Relaxed crystal structures

Sc2Rh3Sn (P-3m1), relaxed in r2SCAN:
{"group": "P-3m1", "cell": {"a": 4.531, "c": 5.545}, "sites": [["Sc", "2d", "1/3", "2/3", 0.1761], ["Rh", "1a", 0, 0, 0], ["Rh", "2d", "1/3", "2/3", 0.6813], ["Sn", "1b", 0, 0, 0.5]]}

Sc2Rh3In (P-3m1), relaxed in r2SCAN:
{"group": "P-3m1", "cell": {"a": 4.532, "c": 5.526}, "sites": [["Sc", "2d", "1/3", "2/3", 0.1775], ["Rh", "1a", 0, 0, 0], ["Rh", "2d", "1/3", "2/3", 0.6789], ["In", "1b", 0, 0, 0.5]]}

TbRh3Sn2 (P-3m1), relaxed in r2SCAN:
{"group": "P-3m1", "cell": {"a": 4.583, "c": 5.987}, "sites": [["Tb", "1a", 0, 0, 0], ["Rh", "1b", 0, 0, 0.5], ["Rh", "2d", "1/3", "2/3", 0.2484], ["Sn", "2d", "1/3", "2/3", 0.6906]]}

TbRh3In2 (P-3m1), relaxed in r2SCAN:
{"group": "P-3m1", "cell": {"a": 4.642, "c": 5.619}, "sites": [["Tb", "1a", 0, 0, 0], ["Rh", "1b", 0, 0, 0.5], ["Rh", "2d", "1/3", "2/3", 0.1859], ["In", "2d", "1/3", "2/3", 0.6724]]}

ScRh3Sn2 (P-3m1), relaxed in r2SCAN:
{"group": "P-3m1", "cell": {"a": 4.563, "c": 5.559}, "sites": [["Sc", "1a", 0, 0, 0], ["Rh", "1b", 0, 0, 0.5], ["Rh", "2d", "1/3", "2/3", 0.2143], ["Sn", "2d", "1/3", "2/3", 0.6977]]}

TbRh3Sn2 (P-3m1), relaxed in PBEsol:
{"group": "P-3m1", "cell": {"a": 4.579, "c": 5.832}, "sites": [["Tb", "1a", 0, 0, 0], ["Rh", "1b", 0, 0, 0.5], ["Rh", "2d", "1/3", "2/3", 0.2385], ["Sn", "2d", "1/3", "2/3", 0.6927]]}
